Relaxed point defects in Sc2Si2O7 (C2/m)

Each is one defect in a periodic cell, named by the atoms that it adds and removes. Nearby atoms may have rearranged, and its site needn't be the most stable one. Unless it was free, the lattice is the bulk crystal's, which may come from another functional.

One interstitial Cu atom (CuO56Sc16Si16, charge +3), loosely relaxed in r2SCAN:
89
Lattice="4.4385 0 9.1419 6.5141 8.4994 -0.0016 -6.5141 8.4994 0.0016" pbc="T T T"
Sc 0.014 2.662 0.032
Sc -3.26 6.826 0.017
Sc -3.257 10.137 0.02
Sc 0.024 14.328 0.003
Sc 3.266 6.792 0.066
Sc 3.225 10.192 0.085
O 1.331 1.335 0.98
O 4.582 5.54 0.978
O 1.366 7.134 0.978
O 1.315 9.816 0.951
O -1.932 11.355 1.006
O 4.547 11.435 0.992
O 1.333 15.627 0.986
O -1.928 5.628 1.06
O 0.402 12.688 1.239
O 0.407 4.276 1.294
O -2.882 8.482 1.281
O 3.651 8.494 1.255
Si -2.246 4.26 1.879
Si -5.463 8.482 1.853
Si 1.068 8.48 1.851
Si -2.212 12.707 1.872
O -0.504 8.439 2.214
O 2.753 4.229 2.317
O 6.01 8.506 2.268
O 2.723 12.803 2.317
Si -2.03 8.528 2.629
Si 1.198 4.253 2.709
Si 4.46 8.492 2.664
Si 1.156 12.689 2.67
O -1.448 4.171 3.293
O -4.686 8.461 3.298
O 1.795 8.488 3.308
O -1.43 12.718 3.294
O 4.178 7.13 3.537
O 0.816 14.033 3.544
O 0.878 2.905 3.576
O -2.287 9.776 3.649
O 4.151 9.792 3.599
O 0.908 11.359 3.574
O 0.932 5.578 3.655
O -2.312 7.215 3.667
Sc 2.192 1.679 4.48
Sc -0.989 5.651 4.519
Sc 2.368 6.866 4.475
Sc 2.065 15.248 4.472
Sc 5.451 5.825 4.566
Sc 2.231 10.107 4.58
Sc 5.462 11.05 4.568
Sc -1.009 11.181 4.583
Cu -2.023 8.022 5.324
O 3.518 2.893 5.529
O 3.558 5.572 5.537
O 6.802 7.132 5.523
O -0.248 7.419 5.499
O 6.85 9.792 5.516
O 3.546 11.391 5.536
O 3.527 14.078 5.485
O 0.328 9.967 5.665
O 5.895 12.693 5.835
O 2.752 16.928 5.778
O 5.867 4.251 5.856
O 2.612 8.408 5.857
Si 3.261 4.234 6.439
Si 6.54 8.471 6.41
Si 3.25 12.742 6.414
Si -0.038 8.692 6.563
O 1.706 4.27 6.845
O 1.697 12.767 6.821
O -1.704 8.759 6.925
O 5.034 8.49 6.97
Si 6.667 4.251 7.275
Si 3.423 8.461 7.284
Si 6.673 12.722 7.271
Si 9.486 8.546 7.452
O 7.605 8.478 7.699
O 4.04 12.744 7.835
O 4.041 4.245 7.87
O 0.711 8.468 7.927
O -0.135 5.576 8.136
O 3.087 9.815 8.127
O 6.379 11.378 8.14
O 3.03 1.449 8.219
O 6.388 5.6 8.154
O 3.111 7.139 8.177
O -0.127 11.416 8.18
O 3.142 15.645 8.216
Sc 4.448 5.87 9.137
Sc 4.422 11.099 9.089

One interstitial Cu atom (CuO56Sc16Si16, charge -1), loosely relaxed in r2SCAN:
89
Lattice="4.4385 0 9.1419 6.5141 8.4994 -0.0016 -6.5141 8.4994 0.0016" pbc="T T T"
Sc -0.045 5.885 0.006
Sc 3.265 10.11 0.003
Sc 0.005 11.122 0.014
Sc 0.007 14.351 0.002
Sc 3.095 6.823 0.072
O 1.324 1.357 0.935
O -2.017 5.601 0.992
O 4.621 5.64 0.994
O 1.334 9.866 0.997
O -1.942 11.44 0.99
O 4.561 11.418 0.963
O 1.3 15.676 0.959
O 1.235 7.196 1.06
O 0.364 4.262 1.3
O -2.864 8.517 1.283
O 3.637 8.495 1.269
O 0.414 12.753 1.265
Si -5.487 8.529 1.839
Si -2.239 4.244 1.864
Si 1.02 8.56 1.93
Si -2.209 12.793 1.862
O 2.734 4.393 2.213
O 5.989 8.54 2.263
O -0.54 8.611 2.323
O 2.735 12.729 2.338
Si 1.2 4.295 2.689
Si -2.095 8.542 2.72
Si 4.427 8.522 2.688
Si 1.171 12.746 2.705
O -1.423 4.252 3.274
O -4.703 8.521 3.27
O 1.804 8.559 3.348
O -1.464 12.772 3.304
O 0.999 2.94 3.574
O 0.893 5.616 3.597
O -2.349 7.19 3.622
O 4.15 7.188 3.591
O -2.389 9.88 3.606
O 4.16 9.867 3.55
O 0.872 11.415 3.582
O 0.876 14.109 3.551
Sc 5.548 11.098 4.495
Sc 2.195 15.372 4.501
Sc 2.252 1.629 4.58
Sc -1.037 5.836 4.567
Sc 5.463 5.882 4.596
Sc 2.214 6.93 4.567
Sc -1.019 11.181 4.612
Sc 2.201 10.23 4.723
O 3.519 5.607 5.544
O 6.783 7.232 5.467
O 0.198 9.766 5.457
O 3.419 13.885 5.47
O 3.555 2.93 5.566
O 0.274 7.116 5.582
O 6.831 9.864 5.569
O 3.854 11.226 5.571
O 9.155 8.479 5.843
O 5.896 12.768 5.819
O 5.938 4.326 5.865
O 2.595 8.525 5.878
Si 3.241 4.272 6.442
Si -0.003 8.486 6.418
Si 6.51 8.516 6.433
O 1.709 11.774 6.408
Si 3.203 12.483 6.383
O 1.677 4.253 6.814
O 4.953 8.46 6.837
O -1.546 8.526 6.861
Si 0.423 12.886 7.226
Cu 2.11 14.438 7.154
Si 3.408 8.496 7.285
Si 9.939 8.57 7.264
Si 6.65 12.748 7.253
O 0.772 8.538 7.848
O 3.946 12.691 7.841
O 3.943 4.259 7.89
O 7.286 8.478 7.866
O 3.125 1.396 8.141
O -0.16 5.582 8.157
O 6.137 5.621 8.214
O 3.078 7.158 8.153
O 3.169 9.807 8.217
O 6.372 11.416 8.157
O -0.041 11.576 8.23
O 3.196 15.731 8.176
Sc 4.498 2.711 9.093
Sc 1.165 6.914 9.138
Sc 1.186 10.181 9.088

One interstitial Cu atom (CuO56Sc16Si16, charge -3), loosely relaxed in r2SCAN:
89
Lattice="4.4385 0 9.1419 6.5141 8.4994 -0.0016 -6.5141 8.4994 0.0016" pbc="T T T"
Sc -0.038 5.916 0
Sc -3.307 6.933 0.004
Sc 3.269 10.101 0.009
Sc 0.008 11.131 0.031
O 1.31 1.375 0.943
O -2.042 5.615 0.985
O 1.256 7.199 1.037
O 1.347 9.862 0.998
O 4.56 11.439 0.967
O -1.951 11.464 0.998
O 1.294 15.698 0.958
O 4.66 5.671 1.055
O 0.367 4.299 1.295
O -2.873 8.536 1.292
O 3.641 8.49 1.257
O 0.42 12.75 1.279
Si -5.488 8.542 1.849
Si -2.252 4.263 1.861
Si 1.028 8.549 1.913
Si -2.207 12.816 1.873
O 2.731 4.404 2.213
O 5.984 8.538 2.269
O -0.542 8.599 2.281
O 2.73 12.723 2.362
Si 1.194 4.33 2.685
Si 4.417 8.519 2.676
Si -2.092 8.555 2.724
Si 1.16 12.756 2.72
O -1.422 4.281 3.258
O -4.706 8.571 3.267
O 1.783 8.567 3.348
O -1.481 12.766 3.32
O 4.15 9.871 3.535
O 0.982 2.982 3.565
O 0.892 5.648 3.591
O -2.328 7.227 3.649
O 4.118 7.195 3.583
O -2.365 9.908 3.595
O 0.858 11.415 3.584
O 0.851 14.103 3.569
Sc 5.535 11.13 4.478
Sc 2.243 1.639 4.555
Sc -1.072 5.848 4.586
Sc 5.458 5.902 4.593
Sc 2.207 6.947 4.571
Sc -1.023 11.206 4.637
Sc 2.165 15.369 4.595
Sc 2.192 10.246 4.731
O 6.628 7.358 5.383
O 0.173 9.759 5.467
O 3.497 13.842 5.466
O 3.552 2.964 5.562
O 3.512 5.635 5.554
O 0.289 7.115 5.599
O 6.808 9.941 5.561
O 3.854 11.216 5.57
O 9.152 8.601 5.849
O 5.919 12.762 5.816
O 5.94 4.344 5.869
O 2.603 8.544 5.884
Si 3.239 4.296 6.445
Si -0.023 8.48 6.426
Si 6.473 8.592 6.414
O 1.706 11.765 6.366
Si 3.203 12.477 6.4
O 1.677 4.288 6.817
O -1.564 8.458 6.867
O 4.94 8.582 6.918
Cu 2.099 14.469 7.023
Si 0.444 12.923 7.236
Si 3.383 8.535 7.307
Si 9.917 8.587 7.268
Si 6.649 12.759 7.259
O 7.293 8.559 7.815
O 3.989 12.63 7.836
O 3.925 4.278 7.896
O 0.754 8.563 7.852
O -0.173 5.598 8.149
O 6.093 5.657 8.15
O 3.161 1.409 8.17
O 3.065 7.188 8.16
O 3.114 9.836 8.239
O 6.399 11.438 8.181
O -0.066 11.583 8.207
O 3.157 15.754 8.179
Sc 4.504 2.735 9.096
Sc 7.582 6.803 9.083
Sc 1.168 10.212 9.101
Sc 4.392 14.349 9.125

One interstitial Cu atom (CuO56Sc16Si16, charge -2, atomic moments summing to 0.7 μB), loosely relaxed in r2SCAN:
89
Lattice="4.4385 0 9.1419 6.5141 8.4994 -0.0016 -6.5141 8.4994 0.0016" pbc="T T T"
Sc -0.038 5.894 0.003
Sc -3.289 6.913 0.007
Sc 3.271 10.097 0.005
Sc 0.009 11.112 0.025
O 1.316 1.354 0.933
O -2.026 5.598 0.987
O 4.647 5.647 1.027
O 1.256 7.184 1.046
O 1.344 9.852 0.997
O -1.947 11.445 0.993
O 4.562 11.42 0.967
O 1.296 15.678 0.959
O 0.368 4.274 1.295
O -2.862 8.517 1.288
O 3.643 8.479 1.256
O 0.416 12.739 1.268
Si -5.484 8.527 1.848
Si -2.244 4.245 1.864
Si 1.03 8.54 1.92
Si -2.207 12.796 1.87
O 2.734 4.395 2.21
O 5.987 8.528 2.263
O -0.534 8.594 2.299
O 2.732 12.72 2.345
Si 1.199 4.306 2.687
Si -2.087 8.537 2.724
Si 4.423 8.507 2.679
Si 1.164 12.741 2.711
O -1.42 4.254 3.266
O -4.698 8.553 3.265
O 1.8 8.551 3.347
O -1.474 12.753 3.315
O 4.156 9.856 3.54
O 0.993 2.955 3.569
O 0.895 5.625 3.595
O -2.319 7.2 3.639
O 4.133 7.178 3.584
O -2.366 9.885 3.601
O 0.872 11.402 3.581
O 0.849 14.09 3.557
Sc 5.546 11.101 4.487
Sc 2.251 1.619 4.565
Sc -1.057 5.83 4.58
Sc 5.466 5.883 4.594
Sc 2.213 6.927 4.57
Sc -1.017 11.181 4.627
Sc 2.185 15.347 4.562
Sc 2.202 10.227 4.725
O 6.681 7.296 5.42
O 0.2 9.755 5.462
O 3.491 13.83 5.465
O 3.561 2.939 5.566
O 3.517 5.612 5.553
O 0.278 7.106 5.596
O 6.821 9.903 5.572
O 3.861 11.199 5.58
O 5.917 12.749 5.82
O 5.947 4.322 5.869
O 2.596 8.523 5.884
O 9.151 8.554 5.853
Si 3.245 4.274 6.446
Si -0.007 8.478 6.424
Si 6.489 8.552 6.423
O 1.716 11.761 6.399
Si 3.216 12.465 6.397
O 1.684 4.256 6.827
O -1.55 8.517 6.863
O 4.944 8.525 6.883
Cu 2.099 14.459 7.05
Si 0.444 12.898 7.23
Si 3.395 8.508 7.299
Si 9.932 8.579 7.266
Si 6.654 12.742 7.26
O 7.286 8.507 7.843
O 3.975 12.648 7.847
O 3.943 4.261 7.895
O 0.765 8.538 7.855
O 3.143 1.398 8.164
O -0.163 5.579 8.157
O 6.117 5.633 8.174
O 3.074 7.165 8.16
O 3.138 9.813 8.233
O 6.387 11.417 8.175
O -0.043 11.578 8.228
O 3.183 15.731 8.163
Sc 4.504 2.715 9.097
Sc 7.568 6.798 9.133
Sc 1.177 10.187 9.099
Sc 4.417 14.344 9.134

One interstitial Cu atom (CuO56Sc16Si16, atomic moments summing to 0.8 μB), relaxed in r2SCAN:
89
Lattice="4.4385 0 9.1419 6.5141 8.4994 -0.0016 -6.5141 8.4994 0.0016" pbc="T T T"
Sc -0.022 2.646 0.014
Sc -0.017 11.113 0.009
Sc 0.045 14.363 0.032
Sc 3.194 6.884 0.054
O 1.284 1.323 0.965
O -1.938 5.598 0.977
O 4.608 5.6 0.954
O 1.268 7.165 0.97
O 1.297 9.84 0.982
O -1.969 11.421 0.968
O 4.544 11.42 0.987
O 1.36 15.638 1.003
O 0.383 4.253 1.282
O -2.857 8.504 1.281
O 3.648 8.53 1.274
O 0.405 12.728 1.275
Si -2.229 4.263 1.871
Si -5.482 8.488 1.863
Si 1.014 8.502 1.869
Si -2.22 12.769 1.852
O 2.733 4.333 2.252
O 5.991 8.426 2.266
O -0.53 8.509 2.31
O 2.735 12.802 2.304
Si 1.186 4.272 2.693
Si -2.087 8.502 2.715
Si 4.44 8.479 2.688
Si 1.178 12.754 2.704
O -1.44 4.248 3.293
O -4.704 8.54 3.286
O 1.814 8.491 3.284
O -1.45 12.737 3.284
O 0.934 2.928 3.579
O 0.881 5.599 3.595
O 4.121 7.138 3.562
O -2.363 7.162 3.611
O -2.355 9.846 3.598
O 4.195 9.818 3.58
O 0.924 11.414 3.592
O 0.855 14.093 3.575
Sc 2.239 10.097 4.546
Sc 5.512 11.117 4.539
Sc 2.175 15.384 4.506
Sc 2.232 1.629 4.573
Sc -1.042 5.859 4.563
Sc 5.448 5.873 4.561
Sc 2.208 6.879 4.568
Sc -1.024 11.131 4.567
O 3.552 2.921 5.537
O 3.524 5.59 5.546
O 0.25 7.171 5.548
O 6.684 7.259 5.462
O 0.34 9.855 5.514
O 3.479 13.948 5.509
O 6.818 9.896 5.569
O 3.627 11.279 5.558
O 5.9 4.257 5.841
O 2.616 8.485 5.846
O 5.858 12.751 5.845
O 9.148 8.52 5.853
Si 3.242 4.248 6.431
Si 0.024 8.535 6.414
Si 6.491 8.551 6.435
Si 3.288 12.591 6.431
O 1.683 4.238 6.828
O -1.534 8.682 6.785
O 4.946 8.574 6.884
O 1.714 12.424 6.864
Cu 2.152 14.713 6.995
Si 3.453 0.123 7.257
Si 6.657 4.168 7.276
Si 3.391 8.51 7.277
Si 6.65 12.744 7.268
O 4.008 4.251 7.861
O 0.771 8.494 7.858
O 7.283 8.514 7.858
O 4.042 12.733 7.862
O 3.087 1.434 8.135
O 6.373 5.481 8.203
O -0.13 5.588 8.16
O 3.123 7.161 8.154
O 3.091 9.838 8.176
O -0.208 11.34 8.155
O 6.362 11.416 8.169
O 3.309 15.805 8.232
Sc 4.427 5.853 9.125
Sc 1.192 6.886 9.137
Sc 1.159 10.115 9.137
Sc 7.677 10.122 9.137

One interstitial Cu atom (CuO56Sc16Si16, charge +2, atomic moments summing to 1 μB), loosely relaxed in r2SCAN:
89
Lattice="4.4385 0 9.1419 6.5141 8.4994 -0.0016 -6.5141 8.4994 0.0016" pbc="T T T"
Sc 0.004 2.666 0.018
Sc -3.256 6.843 0.012
Sc 3.262 6.859 0.013
Sc 3.225 10.149 0.022
Sc -3.261 10.154 0.01
Sc 0.021 14.346 0.009
O 1.318 9.837 0.95
O 1.308 1.338 0.978
O -1.927 5.61 1.018
O 4.576 5.571 0.961
O 1.363 7.143 0.975
O -1.927 11.382 0.998
O 4.545 11.422 0.975
O 1.332 15.642 0.989
O 0.403 4.269 1.286
O -2.89 8.509 1.255
O 3.651 8.506 1.269
O 0.402 12.72 1.253
Si 1.067 8.495 1.837
Si -2.239 4.251 1.863
Si -5.471 8.491 1.865
Si -2.214 12.738 1.858
O -0.508 8.462 2.183
O 2.748 4.224 2.29
O 6.004 8.483 2.296
O 2.731 12.807 2.308
Si -2.038 8.509 2.603
Si 1.198 4.242 2.699
Si 4.446 8.495 2.682
Si 1.169 12.728 2.68
O -1.442 4.179 3.281
O -4.684 8.483 3.305
O 1.785 8.508 3.297
O -1.439 12.749 3.289
O 0.89 2.901 3.581
O 0.927 5.57 3.629
O 4.138 7.147 3.563
O -2.319 7.171 3.567
O -2.279 9.765 3.637
O 4.152 9.808 3.603
O 0.908 11.393 3.577
O 0.839 14.066 3.565
Sc 2.183 1.658 4.534
Sc -0.992 5.693 4.514
Sc 2.286 6.888 4.507
Sc 2.091 15.299 4.524
Sc 5.44 5.861 4.567
Sc 2.229 10.126 4.568
Sc 5.466 11.066 4.571
Sc -1.009 11.194 4.572
Cu -1.947 8.104 5.191
O 3.528 2.907 5.523
O 3.532 5.589 5.535
O 6.791 7.154 5.533
O -0.061 7.348 5.494
O 6.837 9.812 5.535
O 3.539 11.409 5.538
O 3.537 14.092 5.492
O 0.326 9.955 5.631
O 5.864 4.268 5.849
O 9.261 8.462 5.828
O 5.889 12.71 5.833
O 2.555 8.446 5.866
Si 3.256 4.246 6.432
Si 6.511 8.489 6.436
Si 3.252 12.76 6.416
Si 0.044 8.639 6.524
O 1.7 4.259 6.842
O 1.694 12.795 6.817
O 4.96 8.515 6.859
O -1.585 8.756 6.943
Si 6.663 4.27 7.27
Si 3.392 8.487 7.277
Si 6.666 12.737 7.268
Si 9.808 8.57 7.4
O 7.411 8.487 7.797
O 4.035 12.761 7.84
O 4.038 4.256 7.86
O 0.777 8.485 7.919
O -0.134 5.591 8.137
O 3.095 9.841 8.136
O 6.367 11.4 8.145
O 3.048 1.435 8.194
O 6.378 5.612 8.15
O 3.122 7.157 8.175
O -0.124 11.436 8.175
O 3.175 15.69 8.21
Sc 4.449 5.878 9.136
Sc 4.426 11.119 9.103

One interstitial Cu atom (CuO112Sc32Si32, charge +1), relaxed in r2SCAN:
177
Lattice="-13.0281 0 0.0032 -4.4385 8.4994 -9.1419 -4.4385 -8.4994 -9.1419" pbc="T T T"
O -18.257 -0.016 -17.009
O -11.736 0.031 -16.972
Si -20.872 -0.004 -16.417
Si -14.378 0.016 -16.392
O -15.928 0.01 -15.983
O -9.397 0.005 -15.995
Si -17.485 -0.012 -15.577
Si -10.941 0.008 -15.551
O -20.087 -0.018 -14.993
O -13.579 0.002 -14.978
O -14.492 -2.913 -14.69
O -7.985 -2.913 -14.698
O -17.755 -1.353 -14.689
O -11.236 -1.341 -14.687
O -17.762 1.334 -14.698
O -11.229 1.341 -14.665
O -14.484 2.904 -14.686
O -7.967 2.917 -14.679
Sc -16.431 -2.637 -13.708
Sc -9.918 -2.635 -13.707
Sc -13.178 -1.626 -13.702
Sc -6.662 -1.637 -13.709
Sc -13.171 1.616 -13.696
Sc -6.664 1.589 -13.724
Sc -16.418 2.603 -13.73
Sc -9.909 2.618 -13.708
O -18.37 -2.921 -12.731
O -11.856 -2.919 -12.736
O -15.113 -1.347 -12.733
O -8.599 -1.349 -12.735
O -15.111 1.333 -12.73
O -8.596 1.33 -12.733
O -18.341 2.845 -12.732
O -11.847 2.907 -12.725
O -16.029 -4.257 -12.432
O -9.515 -4.258 -12.436
O -12.771 -0.005 -12.431
O -6.26 -0.014 -12.436
O -16.044 4.243 -12.434
O -9.506 4.241 -12.429
Si -18.62 4.172 -11.859
Si -18.65 -4.258 -11.84
Si -12.137 -4.257 -11.844
Si -15.395 -0.009 -11.843
Si -8.878 -0.012 -11.843
Si -12.134 4.244 -11.839
O -13.691 -4.261 -11.425
O -7.177 -4.267 -11.427
O -16.949 -0.007 -11.426
O -10.432 -0.007 -11.424
O -7.176 4.137 -11.425
O -13.691 4.252 -11.426
Cu -7.178 6.272 -11.431
Si -15.245 -4.257 -11.006
Si -8.732 -4.258 -11.01
Si -11.986 -0.009 -11.007
Si -5.475 -0.012 -11.011
Si -15.247 4.244 -11.011
Si -8.761 4.171 -10.991
O -17.867 -4.258 -10.414
O -11.354 -4.258 -10.418
O -14.61 -0.004 -10.419
O -8.093 -0.014 -10.417
O -17.875 4.241 -10.421
O -11.337 4.243 -10.416
O -5.814 7.138 -10.183
O -12.261 -7.174 -10.113
O -5.758 -7.173 -10.12
O -15.529 -5.599 -10.118
O -9.019 -5.599 -10.122
O -15.526 -2.919 -10.114
O -9.012 -2.92 -10.12
O -12.268 -1.347 -10.117
O -5.754 -1.349 -10.118
O -12.27 1.333 -10.12
O -5.757 1.33 -10.121
O -9.04 2.844 -10.118
O -15.534 2.907 -10.125
O -8.953 5.538 -10.1
O -15.538 5.583 -10.123
O -12.271 7.145 -10.117
Sc -14.21 1.617 -9.154
Sc -14.209 -6.886 -9.142
Sc -7.702 -6.86 -9.129
Sc -17.462 -5.873 -9.137
Sc -10.959 -5.869 -9.137
Sc -17.463 -2.636 -9.143
Sc -10.95 -2.637 -9.142
Sc -14.203 -1.626 -9.149
Sc -7.692 -1.638 -9.144
Sc -7.689 1.589 -9.13
Sc -10.963 2.603 -9.121
Sc -4.444 2.618 -9.145
Sc -10.976 5.849 -9.129
Sc -17.461 5.857 -9.137
Sc -14.215 6.871 -9.141
Sc -7.759 6.899 -8.971
O -16.146 -7.163 -8.16
O -9.641 -7.16 -8.155
O -12.902 -5.593 -8.162
O -6.369 -5.593 -8.155
O -12.889 -2.913 -8.16
O -6.368 -2.914 -8.156
O -9.627 -1.353 -8.161
O -16.146 -1.341 -8.163
O -16.153 1.341 -8.186
O -9.619 1.334 -8.152
O -12.897 2.904 -8.163
O -6.385 2.916 -8.174
O -12.892 5.577 -8.167
O -6.37 5.6 -8.155
O -16.168 7.16 -8.179
O -9.67 7.161 -8.135
O -10.551 -4.255 -7.86
O -4.034 -4.258 -7.862
O -13.802 0.002 -7.873
O -7.295 -0.019 -7.857
O -10.552 4.239 -7.863
O -4.042 4.251 -7.874
Si -13.173 -4.251 -7.273
Si -6.653 -4.252 -7.269
Si -16.441 0.008 -7.3
Si -9.896 -0.012 -7.274
Si -13.18 4.241 -7.27
Si -6.659 4.249 -7.275
O -8.208 -4.255 -6.852
O -11.454 0.011 -6.869
O -4.958 0.005 -6.859
O -14.734 4.245 -6.856
O -8.217 4.272 -6.87
O -14.725 -4.226 -6.837
Si -13.003 0.017 -6.459
Si -9.762 -4.259 -6.438
Si -3.255 -4.25 -6.437
Si -6.51 -0.004 -6.433
Si -9.769 4.248 -6.435
Si -3.261 4.248 -6.443
O -15.646 0.031 -5.879
O -12.391 -4.26 -5.845
O -5.872 -4.249 -5.838
O -9.125 -0.017 -5.841
O -12.391 4.244 -5.848
O -5.88 4.242 -5.849
O -3.545 -2.899 -5.557
O -13.272 -1.339 -5.575
O -13.302 1.339 -5.554
O -3.545 2.907 -5.557
O -10.05 -2.922 -5.542
O -6.775 -1.339 -5.53
O -6.798 1.336 -5.549
O -10.041 2.907 -5.546
Sc -15.182 -1.6 -4.74
Sc -11.966 -2.65 -4.579
Sc -5.482 -2.642 -4.571
Sc -8.727 -1.629 -4.567
Sc -15.241 1.64 -4.58
Sc -8.734 1.612 -4.566
Sc -11.984 2.63 -4.571
Sc -5.482 2.627 -4.572
O -13.991 -2.96 -3.606
O -7.404 -2.917 -3.585
O -10.67 -1.356 -3.591
O -10.685 1.323 -3.594
O -4.155 1.328 -3.593
O -13.924 2.9 -3.586
O -7.415 2.9 -3.59
O -4.106 -1.36 -3.527
O -8.346 -0.011 -3.289
O -1.788 0 -3.332
Si -10.945 -0.016 -2.701
Si -4.451 0.021 -2.677
O -6.011 -0.033 -2.316
O -12.494 -0.045 -2.249
Si -7.56 -0.013 -1.865
Si -1.026 0.018 -1.893
O -10.158 -0.011 -1.278
O -3.688 0.001 -1.239
